Relaxed structures: Fd-3m ZnGa2O4(111) on Pnma SrZnO2(001)

2 cells of ZnGa2O4(111) on 3 of SrZnO2(001), with [1-10] along [100]; the film is strained by −1.6% and −1.9% in the plane and +1.2% along its normal. The learned potential PET-MAD placed the film on the substrate, for up to three pairs of terminations. DFT then relaxed up to 6 Å on each side of the interface, with the rest of the substrate held and the rest of the film rigid, and the same atoms of each slab alone.

The interface (32 Ga, 112 O, 24 Sr and 40 Zn atoms), relaxed in r2SCAN+rVV10:
208
Lattice="0 5.7911 0 -9.9988 0 0 0 0 56" pbc="T T F"
O -7.498 4.408 6.99
O -4.165 4.408 6.99
O -0.833 4.408 6.99
Zn -9.165 3.937 7.688
Zn -5.832 3.937 7.688
Zn -2.499 3.937 7.688
Sr -7.499 0.884 7.943
Sr -4.166 0.884 7.943
Sr -0.833 0.884 7.943
O -9.166 2.442 8.989
O -5.834 2.442 8.989
O -2.501 2.442 8.989
O -9.167 5.423 9.313
O -5.834 5.423 9.313
O -2.501 5.423 9.313
Sr -7.499 3.903 10.428
Sr -4.166 3.903 10.428
Sr -0.833 3.903 10.428
Zn -9.165 1.105 10.551
Zn -5.832 1.105 10.551
Zn -2.499 1.105 10.551
O -7.498 1.493 11.527
O -4.165 1.493 11.527
O -0.832 1.493 11.527
O -9.165 4.286 12.414
O -5.833 4.286 12.414
O -2.5 4.286 12.414
Sr -9.165 1.783 13.446
Sr -5.833 1.783 13.446
Sr -2.5 1.783 13.446
Zn -7.499 4.606 13.431
Zn -4.166 4.606 13.431
Zn -0.833 4.606 13.431
O -7.499 0.29 14.701
O -4.166 0.29 14.701
O -0.833 0.29 14.701
O -7.499 3.185 14.873
O -4.166 3.185 14.873
O -0.833 3.185 14.873
Zn -7.499 1.711 16.143
Zn -4.166 1.711 16.143
Zn -0.833 1.711 16.143
Sr -9.165 4.679 16.128
Sr -5.833 4.679 16.128
Sr -2.5 4.679 16.128
O -9.165 1.391 17.16
O -5.833 1.391 17.16
O -2.5 1.391 17.16
O -7.499 4.4 18.073
O -4.166 4.4 18.073
O -0.833 4.4 18.073
Sr -7.499 1.112 19.105
Sr -4.166 1.112 19.105
Sr -0.833 1.112 19.105
Zn -9.165 4.08 19.09
Zn -5.833 4.08 19.09
Zn -2.5 4.08 19.09
O -9.165 2.606 20.36
O -5.833 2.606 20.36
O -2.5 2.606 20.36
O -9.165 5.501 20.532
O -5.833 5.501 20.532
O -2.5 5.501 20.532
Zn -9.165 1.185 21.802
Zn -5.833 1.185 21.802
Zn -2.5 1.185 21.802
Sr -7.499 4.008 21.787
Sr -4.166 4.008 21.787
Sr -0.833 4.008 21.787
O -7.499 1.505 22.819
O -4.166 1.505 22.819
O -0.833 1.505 22.819
O -9.171 4.275 23.728
O -5.867 4.309 23.719
O -2.47 4.312 23.768
Sr -2.484 1.704 24.692
Sr -5.839 1.773 24.738
Zn -4.195 4.54 24.674
Sr -9.165 1.788 24.797
Zn -7.583 4.629 24.819
Zn -0.733 4.585 24.847
O -4.216 0.174 25.998
O -7.437 0.353 26.03
O -0.868 0.279 26.069
O -4.16 3.095 26.137
O -7.394 3.179 26.117
O -0.961 3.091 26.159
Sr -2.557 4.54 27.216
Zn -4 1.584 27.341
Zn -7.568 1.765 27.401
Sr -5.943 4.702 27.363
Zn -0.864 1.705 27.461
O -5.753 1.634 28.296
O -2.492 0.933 28.427
O -9.143 1.827 28.509
O -4.288 4.118 29.294
Sr -9.91 5.389 29.278
Ga -5.121 2.544 29.746
Zn -3.28 5.693 30.049
Zn -8.521 2.412 30.321
O -4.336 1.308 30.953
O -6.591 2.584 30.955
O -1.687 5.336 31.032
O -9.282 3.976 31.081
O -9.29 0.904 31.164
O -1.815 2.443 31.189
O -6.746 5.351 31.159
Ga -5.966 1.007 32.118
Ga -0.933 0.988 32.145
Ga -0.954 3.889 32.107
Ga -8.463 5.351 32.192
Ga -3.342 2.328 32.294
Ga -6.111 3.939 32.272
O -5.09 2.531 33.119
O -0.135 5.322 33.227
O -5.226 5.367 33.3
O -7.486 0.923 33.362
O -2.526 1.082 33.427
O -0.276 2.45 33.368
O -2.572 3.749 33.354
O -7.571 4.056 33.439
Zn -8.491 2.441 34.057
Zn -3.434 5.303 34.071
Ga -1.732 2.474 34.632
Ga -6.766 5.408 34.638
Zn -5.084 2.493 35.189
Zn -0.099 5.379 35.175
O -5.997 0.913 35.889
O -0.995 1.168 35.891
O -3.272 2.491 35.891
O -0.997 3.808 35.889
O -5.994 4.064 35.891
O -8.272 5.386 35.891
O -8.42 2.49 36.007
O -3.421 5.386 36.007
Ga -7.586 1.043 37.054
Ga -2.59 1.042 37.054
Ga -0.089 2.489 37.053
Ga -7.589 3.937 37.054
Ga -2.587 3.938 37.054
Ga -5.088 5.384 37.053
O -1.755 2.489 38.101
O -6.755 5.384 38.101
O -4.182 0.915 38.217
O -9.178 1.169 38.218
O -6.904 2.489 38.217
O -9.182 3.81 38.217
O -4.178 4.065 38.218
O -1.905 5.385 38.217
Zn -5.087 2.49 38.909
Zn -0.087 5.386 38.909
Ga -8.422 2.49 39.486
Ga -3.422 5.385 39.486
Zn -1.756 2.489 40.062
Zn -6.755 5.385 40.062
O -2.664 0.913 40.754
O -7.661 1.168 40.755
O -9.938 2.491 40.755
O -7.663 3.808 40.754
O -2.661 4.064 40.755
O -4.939 5.386 40.755
O -5.088 2.49 40.871
O -0.088 5.386 40.871
Ga -9.256 1.042 41.918
Ga -4.253 1.043 41.919
Ga -6.755 2.489 41.918
Ga -9.253 3.938 41.919
Ga -4.256 3.937 41.918
Ga -1.755 5.384 41.918
O -8.421 2.489 42.965
O -3.422 5.384 42.965
O -0.849 0.915 43.081
O -5.845 1.169 43.082
O -3.571 2.489 43.082
O -5.849 3.81 43.081
O -0.845 4.065 43.082
O -8.571 5.385 43.082
Zn -1.748 2.49 43.843
Zn -6.761 5.386 43.794
Ga -5.056 2.491 44.348
Ga -0.121 5.386 44.371
Zn -8.467 2.491 44.889
Zn -3.374 5.387 44.924
O -9.299 0.922 45.588
O -4.339 1.152 45.588
O -6.651 2.491 45.609
O -4.34 3.829 45.587
O -9.299 4.059 45.589
O -1.592 5.385 45.624
O -1.769 2.49 45.764
O -6.752 5.387 45.85
Ga -5.867 1.093 46.74
Ga -5.865 3.891 46.739
Ga -8.506 5.386 46.716
Ga -0.955 1.046 46.903
Ga -3.393 2.489 46.915
Ga -0.955 3.935 46.903
O -5.135 2.491 47.777
O -0.032 5.387 47.79
O -2.546 1.162 47.921
O -0.227 2.49 47.886
O -2.545 3.814 47.922
O -7.484 0.939 48.07
O -7.484 4.042 48.068
O -5.201 5.386 48.057
Zn -8.499 2.491 48.231
Zn -3.308 5.383 48.301
Ga -6.738 5.386 49.013

The strained slab of Fd-3m ZnGa2O4(111) alone (32 Ga, 64 O and 16 Zn atoms), relaxed in r2SCAN+rVV10:
112
Lattice="0 5.7911 0 -9.9988 0 0 0 0 33.6" pbc="T T F"
O -4.366 4.063 6.916
Ga -4.961 2.611 7.62
Zn -3.377 5.234 7.947
Zn -8.476 2.498 8.373
O -4.323 1.172 8.54
O -6.534 2.52 8.596
O -9.321 0.934 8.703
O -9.351 4.031 8.738
O -1.897 2.48 8.854
O -6.711 5.294 8.862
O -1.842 5.373 8.868
Ga -0.923 1.009 9.719
Ga -0.966 3.931 9.745
Ga -8.496 5.382 9.716
Ga -5.946 0.943 9.81
Ga -3.318 2.298 10.033
Ga -6.113 3.921 10.009
O -5.077 2.489 10.758
O -0.108 5.377 10.864
O -7.485 0.927 11.004
O -0.28 2.461 11
O -5.211 5.345 11.007
O -2.518 1.08 11.149
O -2.57 3.734 11.072
O -7.584 4.039 11.117
Zn -8.513 2.431 11.735
Zn -3.403 5.295 11.761
Ga -1.71 2.468 12.304
Ga -6.8 5.406 12.307
Zn -0.103 5.379 12.804
Zn -5.078 2.488 12.897
O -5.997 0.91 13.567
O -0.996 1.166 13.569
O -3.273 2.488 13.569
O -0.998 3.806 13.567
O -5.995 4.061 13.569
O -8.273 5.384 13.569
O -8.421 2.488 13.685
O -3.422 5.383 13.685
Ga -7.587 1.04 14.732
Ga -2.591 1.039 14.732
Ga -0.089 2.486 14.731
Ga -7.59 3.935 14.732
Ga -2.588 3.936 14.732
Ga -5.089 5.382 14.731
O -1.756 2.486 15.779
O -6.756 5.382 15.779
O -4.183 0.912 15.895
O -9.178 1.167 15.896
O -6.905 2.487 15.895
O -9.182 3.808 15.895
O -4.179 4.062 15.896
O -1.906 5.382 15.895
Zn -5.088 2.487 16.587
Zn -0.088 5.383 16.587
Ga -8.423 2.487 17.164
Ga -3.423 5.383 17.164
Zn -1.757 2.486 17.74
Zn -6.756 5.382 17.74
O -2.664 0.91 18.432
O -7.661 1.166 18.433
O -9.939 2.488 18.433
O -7.664 3.806 18.432
O -2.662 4.061 18.433
O -4.94 5.384 18.433
O -5.088 2.488 18.549
O -0.089 5.383 18.549
Ga -9.257 1.039 19.596
Ga -4.254 1.04 19.596
Ga -6.755 2.486 19.596
Ga -9.253 3.936 19.596
Ga -4.257 3.935 19.596
Ga -1.756 5.382 19.596
O -8.422 2.486 20.643
O -3.423 5.382 20.643
O -0.85 0.912 20.759
O -5.845 1.167 20.76
O -3.572 2.487 20.76
O -5.849 3.808 20.759
O -0.846 4.062 20.76
O -8.571 5.382 20.76
Zn -1.749 2.488 21.52
Zn -6.762 5.383 21.472
Ga -5.057 2.488 22.026
Ga -0.122 5.384 22.049
Zn -8.468 2.489 22.567
Zn -3.374 5.384 22.602
O -9.3 0.919 23.266
O -4.34 1.149 23.266
O -6.652 2.489 23.287
O -4.341 3.827 23.265
O -9.3 4.056 23.267
O -1.593 5.382 23.302
O -1.77 2.487 23.442
O -6.753 5.385 23.528
Ga -5.868 1.09 24.418
Ga -5.866 3.888 24.417
Ga -8.507 5.384 24.394
Ga -0.956 1.043 24.581
Ga -3.394 2.487 24.593
Ga -0.955 3.932 24.581
O -5.135 2.489 25.455
O -0.033 5.385 25.468
O -2.547 1.16 25.599
O -0.227 2.487 25.564
O -2.546 3.812 25.6
O -7.485 0.937 25.748
O -7.485 4.04 25.745
O -5.202 5.383 25.735
Zn -8.5 2.489 25.909
Zn -3.309 5.381 25.979
Ga -6.739 5.383 26.691
